Relaxed structures from a DFT study of an adlayer of SiH on Si-terminated tetragonal MoSi2(112)

They can include metastable forms and reference structures, such as a clean host or a free molecule. Learned potentials proposed many of the starting structures, and made any amorphous part.

A slab (HMo24Si61), relaxed in rev-vdW-DF2 with the first 48 atoms held:
86
Lattice="12.8556 0 0 -3.222 9.6417 0 0 0 25" pbc="T T F"
Si 3.178 3.18 6
Si 9.606 3.18 6
Si -0.039 6.394 6
Si 6.389 6.394 6
Si 3.172 9.608 6
Si 9.6 9.608 6
Si 5.609 2.397 6.673
Si 12.036 2.397 6.673
Si 2.392 5.611 6.673
Si 8.82 5.611 6.673
Si -0.825 8.825 6.673
Si 5.603 8.825 6.673
Mo 1.581 1.583 7.321
Mo 8.009 1.583 7.321
Mo 4.793 4.797 7.321
Mo 11.22 4.797 7.321
Mo 1.576 8.011 7.321
Mo 8.004 8.011 7.321
Si 3.982 0.769 7.968
Si 10.41 0.769 7.968
Si 0.765 3.983 7.968
Si 7.193 3.983 7.968
Si 3.977 7.197 7.968
Si 10.404 7.197 7.968
Si 3.196 3.199 8.641
Si 9.624 3.199 8.641
Si -0.02 6.413 8.641
Si 6.407 6.413 8.641
Si 3.191 9.627 8.641
Si 9.619 9.627 8.641
Mo 5.597 2.385 9.289
Mo 12.024 2.385 9.289
Mo 2.38 5.599 9.289
Mo 8.808 5.599 9.289
Mo -0.836 8.813 9.289
Mo 5.591 8.813 9.289
Si 1.57 1.571 9.937
Si 7.997 1.571 9.937
Si 4.781 4.785 9.937
Si 11.209 4.785 9.937
Si 1.564 7.999 9.937
Si 7.992 7.999 9.937
Si 4 0.787 10.609
Si 10.428 0.787 10.609
Si 0.784 4.001 10.609
Si 7.212 4.001 10.609
Si 3.995 7.215 10.609
Si 10.423 7.215 10.609
Mo 3.192 3.184 11.29
Mo 9.617 3.199 11.282
Mo -0.031 6.402 11.269
Mo 6.395 6.405 11.271
Mo 3.176 9.619 11.27
Mo 9.624 9.621 11.283
Si 5.602 2.404 11.866
Si 12.032 2.385 11.908
Si 2.376 5.621 11.864
Si 8.83 5.609 11.859
Si -0.823 8.809 11.875
Si 5.599 8.83 11.855
Si 1.625 1.55 12.505
Si 7.994 1.559 12.706
Si 4.818 4.811 12.687
Si 11.22 4.807 12.699
Si 1.579 7.987 12.722
Si 7.983 7.999 12.699
Mo 4.024 0.807 13.175
Mo 10.437 0.798 13.158
Mo 0.826 3.99 13.162
Mo 7.225 4.039 13.18
Mo -2.401 7.242 13.186
Mo 4.022 7.259 13.174
Si 3.232 3.16 13.897
Si 9.507 3.191 13.86
Si 0.015 6.312 13.885
Si 6.375 6.417 13.874
Si 3.191 9.589 13.873
Si 9.57 9.601 13.879
Si 2.678 5.509 14.343
Si 8.75 5.839 14.35
Si 5.845 2.303 14.361
Si 11.746 2.726 14.441
Si -0.484 8.628 14.362
Si 5.709 8.866 14.358
Si 1.09 1.992 14.88
H 1.63 1.829 16.267

A slab (HMo24Si61), relaxed in rev-vdW-DF2 with the first 48 atoms held:
86
Lattice="12.8556 0 0 -3.222 9.6417 0 0 0 25" pbc="T T F"
Si 3.178 3.18 6
Si 9.606 3.18 6
Si -0.039 6.394 6
Si 6.389 6.394 6
Si 3.172 9.608 6
Si 9.6 9.608 6
Si 5.609 2.397 6.673
Si 12.036 2.397 6.673
Si 2.392 5.611 6.673
Si 8.82 5.611 6.673
Si -0.825 8.825 6.673
Si 5.603 8.825 6.673
Mo 1.581 1.583 7.321
Mo 8.009 1.583 7.321
Mo 4.793 4.797 7.321
Mo 11.22 4.797 7.321
Mo 1.576 8.011 7.321
Mo 8.004 8.011 7.321
Si 3.982 0.769 7.968
Si 10.41 0.769 7.968
Si 0.765 3.983 7.968
Si 7.193 3.983 7.968
Si 3.977 7.197 7.968
Si 10.404 7.197 7.968
Si 3.196 3.199 8.641
Si 9.624 3.199 8.641
Si -0.02 6.413 8.641
Si 6.407 6.413 8.641
Si 3.191 9.627 8.641
Si 9.619 9.627 8.641
Mo 5.597 2.385 9.289
Mo 12.024 2.385 9.289
Mo 2.38 5.599 9.289
Mo 8.808 5.599 9.289
Mo -0.836 8.813 9.289
Mo 5.591 8.813 9.289
Si 1.57 1.571 9.937
Si 7.997 1.571 9.937
Si 4.781 4.785 9.937
Si 11.209 4.785 9.937
Si 1.564 7.999 9.937
Si 7.992 7.999 9.937
Si 4 0.787 10.609
Si 10.428 0.787 10.609
Si 0.784 4.001 10.609
Si 7.212 4.001 10.609
Si 3.995 7.215 10.609
Si 10.423 7.215 10.609
Mo 3.186 3.192 11.286
Mo 9.615 3.189 11.263
Mo -0.019 6.403 11.283
Mo 6.392 6.407 11.265
Mo 3.183 9.614 11.271
Mo 9.621 9.628 11.282
Si 5.612 2.394 11.865
Si 12.026 2.393 11.874
Si 2.391 5.613 11.873
Si 8.824 5.608 11.857
Si -0.832 8.814 11.909
Si 5.604 8.826 11.857
Si 1.559 1.62 12.493
Si 8.007 1.573 12.727
Si 4.818 4.813 12.707
Si 11.187 4.782 12.705
Si 1.584 8.013 12.708
Si 7.979 7.994 12.711
Mo 4.001 0.828 13.174
Mo 10.468 0.806 13.182
Mo 0.815 4.006 13.18
Mo 7.243 4.034 13.174
Mo -2.413 7.221 13.162
Mo 4.011 7.247 13.18
Si 3.239 3.2 13.878
Si 9.554 3.22 13.863
Si -0.032 6.292 13.858
Si 6.374 6.428 13.871
Si 3.176 9.625 13.877
Si 9.593 9.563 13.876
Si 5.746 2.419 14.365
Si 11.861 2.687 14.371
Si 2.575 5.568 14.386
Si 8.751 5.834 14.357
Si 5.624 8.94 14.355
Si -0.487 8.542 14.451
Si 1.964 1.105 14.87
H 1.839 1.653 16.256

A slab (HMo24Si61), relaxed in rev-vdW-DF2 with the first 48 atoms held:
86
Lattice="12.8556 0 0 -3.222 9.6417 0 0 0 25" pbc="T T F"
Si 3.178 3.18 6
Si 9.606 3.18 6
Si -0.039 6.394 6
Si 6.389 6.394 6
Si 3.172 9.608 6
Si 9.6 9.608 6
Si 5.609 2.397 6.673
Si 12.036 2.397 6.673
Si 2.392 5.611 6.673
Si 8.82 5.611 6.673
Si -0.825 8.825 6.673
Si 5.603 8.825 6.673
Mo 1.581 1.583 7.321
Mo 8.009 1.583 7.321
Mo 4.793 4.797 7.321
Mo 11.22 4.797 7.321
Mo 1.576 8.011 7.321
Mo 8.004 8.011 7.321
Si 3.982 0.769 7.968
Si 10.41 0.769 7.968
Si 0.765 3.983 7.968
Si 7.193 3.983 7.968
Si 3.977 7.197 7.968
Si 10.404 7.197 7.968
Si 3.196 3.199 8.641
Si 9.624 3.199 8.641
Si -0.02 6.413 8.641
Si 6.407 6.413 8.641
Si 3.191 9.627 8.641
Si 9.619 9.627 8.641
Mo 5.597 2.385 9.289
Mo 12.024 2.385 9.289
Mo 2.38 5.599 9.289
Mo 8.808 5.599 9.289
Mo -0.836 8.813 9.289
Mo 5.591 8.813 9.289
Si 1.57 1.571 9.937
Si 7.997 1.571 9.937
Si 4.781 4.785 9.937
Si 11.209 4.785 9.937
Si 1.564 7.999 9.937
Si 7.992 7.999 9.937
Si 4 0.787 10.609
Si 10.428 0.787 10.609
Si 0.784 4.001 10.609
Si 7.212 4.001 10.609
Si 3.995 7.215 10.609
Si 10.423 7.215 10.609
Mo 3.197 3.189 11.284
Mo 9.609 3.193 11.264
Mo -0.018 6.414 11.282
Mo 6.399 6.4 11.271
Mo 3.181 9.62 11.289
Mo 9.609 9.617 11.263
Si 5.608 2.399 11.872
Si 12.041 2.395 11.857
Si 2.384 5.6 11.908
Si 8.822 5.612 11.857
Si -0.836 8.821 11.873
Si 5.608 8.82 11.865
Si 1.553 8.048 12.492
Si 1.548 1.57 12.707
Si 8.035 1.602 12.703
Si 4.8 4.8 12.708
Si 11.195 4.782 12.712
Si 8 8.002 12.729
Mo 4.032 0.793 13.18
Mo 10.459 0.82 13.172
Mo 0.804 4.009 13.162
Mo 7.227 4.033 13.181
Mo -2.394 7.234 13.182
Mo 3.996 7.254 13.172
Si 12.769 0.007 13.865
Si 3.185 3.083 13.858
Si 9.589 3.218 13.871
Si -0.047 6.353 13.875
Si 6.386 6.417 13.879
Si 3.231 9.628 13.885
Si 5.777 2.368 14.383
Si 11.963 2.623 14.356
Si 2.726 5.334 14.448
Si 8.819 5.749 14.354
Si 5.715 8.876 14.366
Si -1.001 9.117 14.369
Si 1.956 7.542 14.871
H 1.829 8.075 16.264

A slab (HMo24Si61), relaxed in rev-vdW-DF2 with the first 48 atoms held:
86
Lattice="12.8556 0 0 -3.222 9.6417 0 0 0 25" pbc="T T F"
Si 3.178 3.18 6
Si 9.606 3.18 6
Si -0.039 6.394 6
Si 6.389 6.394 6
Si 3.172 9.608 6
Si 9.6 9.608 6
Si 5.609 2.397 6.673
Si 12.036 2.397 6.673
Si 2.392 5.611 6.673
Si 8.82 5.611 6.673
Si -0.825 8.825 6.673
Si 5.603 8.825 6.673
Mo 1.581 1.583 7.321
Mo 8.009 1.583 7.321
Mo 4.793 4.797 7.321
Mo 11.22 4.797 7.321
Mo 1.576 8.011 7.321
Mo 8.004 8.011 7.321
Si 3.982 0.769 7.968
Si 10.41 0.769 7.968
Si 0.765 3.983 7.968
Si 7.193 3.983 7.968
Si 3.977 7.197 7.968
Si 10.404 7.197 7.968
Si 3.196 3.199 8.641
Si 9.624 3.199 8.641
Si -0.02 6.413 8.641
Si 6.407 6.413 8.641
Si 3.191 9.627 8.641
Si 9.619 9.627 8.641
Mo 5.597 2.385 9.289
Mo 12.024 2.385 9.289
Mo 2.38 5.599 9.289
Mo 8.808 5.599 9.289
Mo -0.836 8.813 9.289
Mo 5.591 8.813 9.289
Si 1.57 1.571 9.937
Si 7.997 1.571 9.937
Si 4.781 4.785 9.937
Si 11.209 4.785 9.937
Si 1.564 7.999 9.937
Si 7.992 7.999 9.937
Si 4 0.787 10.609
Si 10.428 0.787 10.609
Si 0.784 4.001 10.609
Si 7.212 4.001 10.609
Si 3.995 7.215 10.609
Si 10.423 7.215 10.609
Mo 3.204 3.183 11.333
Mo 9.616 3.189 11.255
Mo -0.036 6.409 11.253
Mo 6.395 6.402 11.268
Mo 3.19 9.618 11.272
Mo 9.605 9.622 11.271
Si 8.82 5.62 11.844
Si -0.822 8.814 11.833
Si 12.037 2.394 11.855
Si 2.402 5.613 11.858
Si 5.598 8.82 11.854
Si 5.599 2.397 11.965
Si 8.048 1.589 12.605
Si 1.563 1.608 12.718
Si 4.818 4.804 12.725
Si 11.192 4.796 12.713
Si 1.552 8.017 12.698
Si 7.998 8 12.716
Mo 4.02 0.762 13.196
Mo 10.44 0.817 13.181
Mo 0.765 4.042 13.15
Mo 7.262 4.022 13.162
Mo 4.018 7.239 13.172
Mo 10.433 7.236 13.177
Si -0.094 6.435 13.845
Si 12.778 0.026 13.866
Si 9.584 3.187 13.856
Si 3.046 3.372 13.909
Si 6.405 6.365 13.868
Si 3.179 9.567 13.862
Si 8.875 5.651 14.324
Si 2.211 5.926 14.348
Si 5.793 8.74 14.335
Si -0.969 9.055 14.284
Si 11.951 2.624 14.352
Si 6.128 2.208 14.533
Si 4.03 1.98 15.427
H 3.446 1.863 16.799

A slab (H3Mo24Si63), relaxed in rev-vdW-DF2 with the first 48 atoms held:
90
Lattice="12.8556 0 0 -3.222 9.6417 0 0 0 25" pbc="T T F"
Si 3.178 3.18 6
Si 9.606 3.18 6
Si -0.039 6.394 6
Si 6.389 6.394 6
Si 3.172 9.608 6
Si 9.6 9.608 6
Si 5.609 2.397 6.673
Si 12.036 2.397 6.673
Si 2.392 5.611 6.673
Si 8.82 5.611 6.673
Si -0.825 8.825 6.673
Si 5.603 8.825 6.673
Mo 1.581 1.583 7.321
Mo 8.009 1.583 7.321
Mo 4.793 4.797 7.321
Mo 11.22 4.797 7.321
Mo 1.576 8.011 7.321
Mo 8.004 8.011 7.321
Si 3.982 0.769 7.968
Si 10.41 0.769 7.968
Si 0.765 3.983 7.968
Si 7.193 3.983 7.968
Si 3.977 7.197 7.968
Si 10.404 7.197 7.968
Si 3.196 3.199 8.641
Si 9.624 3.199 8.641
Si -0.02 6.413 8.641
Si 6.407 6.413 8.641
Si 3.191 9.627 8.641
Si 9.619 9.627 8.641
Mo 5.597 2.385 9.289
Mo 12.024 2.385 9.289
Mo 2.38 5.599 9.289
Mo 8.808 5.599 9.289
Mo -0.836 8.813 9.289
Mo 5.591 8.813 9.289
Si 1.57 1.571 9.937
Si 7.997 1.571 9.937
Si 4.781 4.785 9.937
Si 11.209 4.785 9.937
Si 1.564 7.999 9.937
Si 7.992 7.999 9.937
Si 4 0.787 10.609
Si 10.428 0.787 10.609
Si 0.784 4.001 10.609
Si 7.212 4.001 10.609
Si 3.995 7.215 10.609
Si 10.423 7.215 10.609
Mo 3.189 3.183 11.284
Mo 9.625 3.211 11.306
Mo -0.019 6.425 11.306
Mo 6.401 6.396 11.284
Mo 3.192 9.639 11.307
Mo 9.612 9.61 11.284
Si 5.591 2.391 11.911
Si 12.024 2.375 11.916
Si 2.38 5.589 11.916
Si 8.802 5.605 11.911
Si -0.842 8.819 11.911
Si 5.591 8.803 11.916
Si 8.008 1.631 12.48
Si 11.219 4.845 12.479
Si 1.575 8.058 12.479
Si 1.567 1.564 12.659
Si 4.778 4.777 12.659
Si 7.989 7.992 12.659
Mo 4.025 0.796 13.203
Mo 10.422 0.793 13.177
Mo 0.777 4.007 13.177
Mo 7.236 4.01 13.203
Mo -2.408 7.224 13.203
Mo 3.989 7.22 13.177
Si 3.135 3.103 13.874
Si 9.637 3.195 13.896
Si 6.347 6.317 13.874
Si -0.007 6.41 13.896
Si 9.559 9.532 13.873
Si 3.204 9.623 13.896
Si -0.51 2.157 14.493
Si 5.487 2.648 14.474
Si 2.701 5.371 14.493
Si 8.699 5.861 14.475
Si 5.914 8.584 14.492
Si -0.946 9.075 14.475
Si 8.415 1.148 14.899
Si -1.23 4.365 14.898
Si 1.982 7.578 14.898
H 8.247 1.64 16.302
H -1.398 4.855 16.302
H 1.815 8.068 16.302

A slab (H3Mo24Si63), relaxed in rev-vdW-DF2 with the first 48 atoms held:
90
Lattice="12.8556 0 0 -3.222 9.6417 0 0 0 25" pbc="T T F"
Si 3.178 3.18 6
Si 9.606 3.18 6
Si -0.039 6.394 6
Si 6.389 6.394 6
Si 3.172 9.608 6
Si 9.6 9.608 6
Si 5.609 2.397 6.673
Si 12.036 2.397 6.673
Si 2.392 5.611 6.673
Si 8.82 5.611 6.673
Si -0.825 8.825 6.673
Si 5.603 8.825 6.673
Mo 1.581 1.583 7.321
Mo 8.009 1.583 7.321
Mo 4.793 4.797 7.321
Mo 11.22 4.797 7.321
Mo 1.576 8.011 7.321
Mo 8.004 8.011 7.321
Si 3.982 0.769 7.968
Si 10.41 0.769 7.968
Si 0.765 3.983 7.968
Si 7.193 3.983 7.968
Si 3.977 7.197 7.968
Si 10.404 7.197 7.968
Si 3.196 3.199 8.641
Si 9.624 3.199 8.641
Si -0.02 6.413 8.641
Si 6.407 6.413 8.641
Si 3.191 9.627 8.641
Si 9.619 9.627 8.641
Mo 5.597 2.385 9.289
Mo 12.024 2.385 9.289
Mo 2.38 5.599 9.289
Mo 8.808 5.599 9.289
Mo -0.836 8.813 9.289
Mo 5.591 8.813 9.289
Si 1.57 1.571 9.937
Si 7.997 1.571 9.937
Si 4.781 4.785 9.937
Si 11.209 4.785 9.937
Si 1.564 7.999 9.937
Si 7.992 7.999 9.937
Si 4 0.787 10.609
Si 10.428 0.787 10.609
Si 0.784 4.001 10.609
Si 7.212 4.001 10.609
Si 3.995 7.215 10.609
Si 10.423 7.215 10.609
Mo 3.194 3.183 11.292
Mo 9.617 3.208 11.303
Mo -0.025 6.417 11.297
Mo 6.408 6.401 11.293
Mo 3.186 9.637 11.305
Mo 9.623 9.617 11.301
Si 5.589 2.394 11.915
Si 12.02 2.377 11.939
Si 2.373 5.593 11.935
Si 8.817 5.604 11.894
Si -0.838 8.807 11.929
Si 5.592 8.806 11.916
Si 1.61 1.555 12.485
Si 8.003 1.626 12.476
Si 1.561 8.036 12.467
Si 4.789 4.806 12.649
Si 11.234 4.819 12.654
Si 7.995 8.002 12.663
Mo 4.032 0.784 13.195
Mo 10.403 0.799 13.167
Mo 0.813 3.978 13.167
Mo 7.207 4.011 13.187
Mo -2.395 7.249 13.217
Mo 3.981 7.231 13.17
Si 3.163 3.125 13.876
Si 9.521 3.209 13.89
Si -0.005 6.317 13.914
Si 6.374 6.305 13.892
Si 3.209 9.615 13.889
Si 9.516 9.628 13.911
Si 8.802 5.783 14.434
Si 5.534 2.564 14.491
Si 11.756 2.837 14.534
Si 5.953 8.556 14.475
Si -0.813 8.855 14.497
Si 2.756 5.388 14.553
Si 8.418 1.073 14.927
Si 1.047 1.989 14.92
Si 1.966 7.613 14.888
H 8.286 1.619 16.315
H 1.623 1.878 16.299
H 1.835 8.08 16.304

A slab (H3Mo24Si63), relaxed in rev-vdW-DF2 with the first 48 atoms held:
90
Lattice="12.8556 0 0 -3.222 9.6417 0 0 0 25" pbc="T T F"
Si 3.178 3.18 6
Si 9.606 3.18 6
Si -0.039 6.394 6
Si 6.389 6.394 6
Si 3.172 9.608 6
Si 9.6 9.608 6
Si 5.609 2.397 6.673
Si 12.036 2.397 6.673
Si 2.392 5.611 6.673
Si 8.82 5.611 6.673
Si -0.825 8.825 6.673
Si 5.603 8.825 6.673
Mo 1.581 1.583 7.321
Mo 8.009 1.583 7.321
Mo 4.793 4.797 7.321
Mo 11.22 4.797 7.321
Mo 1.576 8.011 7.321
Mo 8.004 8.011 7.321
Si 3.982 0.769 7.968
Si 10.41 0.769 7.968
Si 0.765 3.983 7.968
Si 7.193 3.983 7.968
Si 3.977 7.197 7.968
Si 10.404 7.197 7.968
Si 3.196 3.199 8.641
Si 9.624 3.199 8.641
Si -0.02 6.413 8.641
Si 6.407 6.413 8.641
Si 3.191 9.627 8.641
Si 9.619 9.627 8.641
Mo 5.597 2.385 9.289
Mo 12.024 2.385 9.289
Mo 2.38 5.599 9.289
Mo 8.808 5.599 9.289
Mo -0.836 8.813 9.289
Mo 5.591 8.813 9.289
Si 1.57 1.571 9.937
Si 7.997 1.571 9.937
Si 4.781 4.785 9.937
Si 11.209 4.785 9.937
Si 1.564 7.999 9.937
Si 7.992 7.999 9.937
Si 4 0.787 10.609
Si 10.428 0.787 10.609
Si 0.784 4.001 10.609
Si 7.212 4.001 10.609
Si 3.995 7.215 10.609
Si 10.423 7.215 10.609
Mo 3.212 3.188 11.295
Mo 9.607 3.184 11.264
Mo -0.042 6.415 11.275
Mo 6.417 6.406 11.307
Mo 3.177 9.624 11.291
Mo 9.619 9.619 11.308
Si 5.61 2.389 11.883
Si 12.019 2.407 11.875
Si 2.367 5.583 11.895
Si 8.821 5.59 11.895
Si -0.826 8.797 11.881
Si 5.596 8.811 11.913
Si 4.822 4.769 12.542
Si 8.06 7.988 12.511
Si 11.222 4.776 12.61
Si 1.564 8.033 12.606
Si 1.579 1.606 12.673
Si 8.009 1.585 12.689
Mo 0.788 4.002 13.131
Mo 4.018 7.227 13.149
Mo 4.017 0.823 13.219
Mo 10.453 0.783 13.174
Mo 7.243 4.011 13.189
Mo -2.408 7.24 13.204
Si 9.663 3.099 13.873
Si 3.109 3.213 13.918
Si 6.375 6.381 13.901
Si 3.099 9.579 13.867
Si 9.617 9.626 13.903
Si -0.356 6.102 14.348
Si 1.991 6.078 14.333
Si -0.605 2.302 14.426
Si 5.785 2.364 14.4
Si 9.185 5.387 14.418
Si -0.797 8.913 14.375
Si 5.34 9.16 14.465
Si 4.131 5.297 14.909
Si 7.491 8.395 14.911
Si -0.304 4.183 15.761
H 4.723 5.13 16.275
H 8.069 8.283 16.287
H 0.982 4.108 16.556

A slab (H3Mo24Si63), relaxed in rev-vdW-DF2 with the first 48 atoms held:
90
Lattice="12.8556 0 0 -3.222 9.6417 0 0 0 25" pbc="T T F"
Si 3.178 3.18 6
Si 9.606 3.18 6
Si -0.039 6.394 6
Si 6.389 6.394 6
Si 3.172 9.608 6
Si 9.6 9.608 6
Si 5.609 2.397 6.673
Si 12.036 2.397 6.673
Si 2.392 5.611 6.673
Si 8.82 5.611 6.673
Si -0.825 8.825 6.673
Si 5.603 8.825 6.673
Mo 1.581 1.583 7.321
Mo 8.009 1.583 7.321
Mo 4.793 4.797 7.321
Mo 11.22 4.797 7.321
Mo 1.576 8.011 7.321
Mo 8.004 8.011 7.321
Si 3.982 0.769 7.968
Si 10.41 0.769 7.968
Si 0.765 3.983 7.968
Si 7.193 3.983 7.968
Si 3.977 7.197 7.968
Si 10.404 7.197 7.968
Si 3.196 3.199 8.641
Si 9.624 3.199 8.641
Si -0.02 6.413 8.641
Si 6.407 6.413 8.641
Si 3.191 9.627 8.641
Si 9.619 9.627 8.641
Mo 5.597 2.385 9.289
Mo 12.024 2.385 9.289
Mo 2.38 5.599 9.289
Mo 8.808 5.599 9.289
Mo -0.836 8.813 9.289
Mo 5.591 8.813 9.289
Si 1.57 1.571 9.937
Si 7.997 1.571 9.937
Si 4.781 4.785 9.937
Si 11.209 4.785 9.937
Si 1.564 7.999 9.937
Si 7.992 7.999 9.937
Si 4 0.787 10.609
Si 10.428 0.787 10.609
Si 0.784 4.001 10.609
Si 7.212 4.001 10.609
Si 3.995 7.215 10.609
Si 10.423 7.215 10.609
Mo 3.189 3.208 11.303
Mo 9.622 3.183 11.29
Mo -0.021 6.401 11.293
Mo 6.402 6.417 11.297
Mo 3.195 9.616 11.3
Mo 9.614 9.637 11.305
Si 5.592 2.378 11.94
Si 12.016 2.395 11.915
Si 2.388 5.604 11.894
Si 8.801 5.593 11.936
Si -0.836 8.806 11.916
Si 5.589 8.807 11.928
Si 1.575 1.627 12.476
Si 8.038 1.556 12.485
Si 7.989 8.036 12.464
Si 4.806 4.819 12.656
Si 11.216 4.806 12.653
Si 1.567 8.001 12.663
Mo 3.975 0.798 13.166
Mo 10.458 0.784 13.197
Mo 0.778 4.011 13.187
Mo 7.242 3.977 13.168
Mo 4.033 7.25 13.218
Mo 10.408 7.231 13.171
Si 9.593 3.128 13.872
Si 3.093 3.209 13.89
Si -0.053 6.306 13.892
Si 6.423 6.316 13.914
Si 3.087 9.628 13.911
Si 9.635 9.617 13.89
Si 2.372 5.784 14.436
Si 11.958 2.57 14.496
Si 5.327 2.838 14.536
Si -0.477 8.557 14.472
Si 5.614 8.855 14.496
Si 9.181 5.389 14.56
Si 1.989 1.074 14.925
Si 7.473 1.989 14.92
Si 8.39 7.621 14.883
H 1.859 1.613 16.317
H 8.05 1.884 16.299
H 8.257 8.078 16.303

A slab (H6Mo24Si66), relaxed in rev-vdW-DF2 with the first 48 atoms held:
96
Lattice="12.8556 0 0 -3.222 9.6417 0 0 0 25" pbc="T T F"
Si 3.178 3.18 6
Si 9.606 3.18 6
Si -0.039 6.394 6
Si 6.389 6.394 6
Si 3.172 9.608 6
Si 9.6 9.608 6
Si 5.609 2.397 6.673
Si 12.036 2.397 6.673
Si 2.392 5.611 6.673
Si 8.82 5.611 6.673
Si -0.825 8.825 6.673
Si 5.603 8.825 6.673
Mo 1.581 1.583 7.321
Mo 8.009 1.583 7.321
Mo 4.793 4.797 7.321
Mo 11.22 4.797 7.321
Mo 1.576 8.011 7.321
Mo 8.004 8.011 7.321
Si 3.982 0.769 7.968
Si 10.41 0.769 7.968
Si 0.765 3.983 7.968
Si 7.193 3.983 7.968
Si 3.977 7.197 7.968
Si 10.404 7.197 7.968
Si 3.196 3.199 8.641
Si 9.624 3.199 8.641
Si -0.02 6.413 8.641
Si 6.407 6.413 8.641
Si 3.191 9.627 8.641
Si 9.619 9.627 8.641
Mo 5.597 2.385 9.289
Mo 12.024 2.385 9.289
Mo 2.38 5.599 9.289
Mo 8.808 5.599 9.289
Mo -0.836 8.813 9.289
Mo 5.591 8.813 9.289
Si 1.57 1.571 9.937
Si 7.997 1.571 9.937
Si 4.781 4.785 9.937
Si 11.209 4.785 9.937
Si 1.564 7.999 9.937
Si 7.992 7.999 9.937
Si 4 0.787 10.609
Si 10.428 0.787 10.609
Si 0.784 4.001 10.609
Si 7.212 4.001 10.609
Si 3.995 7.215 10.609
Si 10.423 7.215 10.609
Mo 3.195 3.19 11.321
Mo 9.611 3.209 11.284
Mo -0.037 6.398 11.267
Mo 6.403 6.423 11.33
Mo 3.181 9.619 11.308
Mo 9.628 9.616 11.291
Si 12.037 2.39 11.872
Si 2.373 5.615 11.9
Si 8.804 5.614 11.911
Si -0.826 8.793 11.943
Si 5.595 8.81 11.925
Si 5.577 2.35 11.964
Si 1.578 1.597 12.482
Si 4.773 4.838 12.476
Si 8.026 1.612 12.581
Si 1.567 7.97 12.599
Si 8.015 8.042 12.577
Si 11.197 4.788 12.688
Mo 10.441 0.837 13.15
Mo 0.798 3.985 13.175
Mo 7.186 4.013 13.183
Mo 3.998 7.205 13.199
Mo 10.434 7.241 13.244
Mo 3.995 0.733 13.305
Si -0.054 6.342 13.8
Si 9.54 3.122 13.888
Si 3.226 3.177 13.883
Si 6.324 6.346 13.899
Si 3.225 9.52 13.91
Si 9.504 9.592 13.918
Si 11.878 2.655 14.374
Si 9.039 5.388 14.462
Si 2.181 5.679 14.501
Si 5.64 9.084 14.514
Si 5.994 2.136 14.598
Si -0.704 8.598 14.693
Si 1.849 1.189 14.866
Si 5.184 4.289 14.905
Si 9.305 7.394 15.605
Si 3.017 7.465 15.63
Si 1.307 9.12 15.654
Si 6.994 7.624 15.791
H 1.711 1.838 16.21
H 4.97 4.857 16.272
H 4.557 0.41 16.834
H 6.406 6.859 16.948
H 3.863 7.405 16.866
H 10.118 7.421 16.868

A slab (H6Mo24Si66), relaxed in rev-vdW-DF2 with the first 48 atoms held:
96
Lattice="12.8556 0 0 -3.222 9.6417 0 0 0 25" pbc="T T F"
Si 3.178 3.18 6
Si 9.606 3.18 6
Si -0.039 6.394 6
Si 6.389 6.394 6
Si 3.172 9.608 6
Si 9.6 9.608 6
Si 5.609 2.397 6.673
Si 12.036 2.397 6.673
Si 2.392 5.611 6.673
Si 8.82 5.611 6.673
Si -0.825 8.825 6.673
Si 5.603 8.825 6.673
Mo 1.581 1.583 7.321
Mo 8.009 1.583 7.321
Mo 4.793 4.797 7.321
Mo 11.22 4.797 7.321
Mo 1.576 8.011 7.321
Mo 8.004 8.011 7.321
Si 3.982 0.769 7.968
Si 10.41 0.769 7.968
Si 0.765 3.983 7.968
Si 7.193 3.983 7.968
Si 3.977 7.197 7.968
Si 10.404 7.197 7.968
Si 3.196 3.199 8.641
Si 9.624 3.199 8.641
Si -0.02 6.413 8.641
Si 6.407 6.413 8.641
Si 3.191 9.627 8.641
Si 9.619 9.627 8.641
Mo 5.597 2.385 9.289
Mo 12.024 2.385 9.289
Mo 2.38 5.599 9.289
Mo 8.808 5.599 9.289
Mo -0.836 8.813 9.289
Mo 5.591 8.813 9.289
Si 1.57 1.571 9.937
Si 7.997 1.571 9.937
Si 4.781 4.785 9.937
Si 11.209 4.785 9.937
Si 1.564 7.999 9.937
Si 7.992 7.999 9.937
Si 4 0.787 10.609
Si 10.428 0.787 10.609
Si 0.784 4.001 10.609
Si 7.212 4.001 10.609
Si 3.995 7.215 10.609
Si 10.423 7.215 10.609
Mo 9.609 3.177 11.24
Mo 6.411 0.009 11.303
Mo 3.194 3.193 11.306
Mo -0.033 6.415 11.292
Mo 6.424 6.395 11.302
Mo 9.605 9.624 11.304
Si 5.603 2.397 11.922
Si 12.009 2.407 11.891
Si 2.377 5.587 11.918
Si 8.831 5.578 11.893
Si -0.828 8.813 11.856
Si 5.603 8.835 11.899
Si 8.018 1.615 12.612
Si 11.192 4.744 12.641
Si 4.777 4.811 12.575
Si 1.576 8.019 12.589
Si 1.545 1.579 12.685
Si 8.018 8.002 12.703
Mo 3.998 7.246 13.085
Mo 4.029 0.804 13.207
Mo 10.435 0.809 13.21
Mo 0.769 4.016 13.164
Mo 7.214 3.987 13.198
Mo -2.381 7.216 13.206
Si 3.079 3.098 13.871
Si 9.578 3.179 13.873
Si -0.045 6.356 13.925
Si 3.101 9.439 13.886
Si 9.602 9.552 13.91
Si 6.317 6.321 13.974
Si -0.773 8.941 14.333
Si -0.596 2.217 14.432
Si 5.768 8.614 14.425
Si 8.717 5.763 14.453
Si 2.328 5.988 14.461
Si 5.747 2.363 14.589
Si -0.449 4.234 15.531
Si 9.463 0.911 15.61
Si 5.954 4.543 15.567
Si 10.725 5.934 15.578
Si 3.61 4.449 15.727
Si 7.159 0.982 15.803
H 0.438 4.335 16.741
H 6.834 4.55 16.787
H -2.015 6.844 16.771
H 6.555 0.143 16.898
H 10.271 0.796 16.871
H 3.071 3.617 16.864
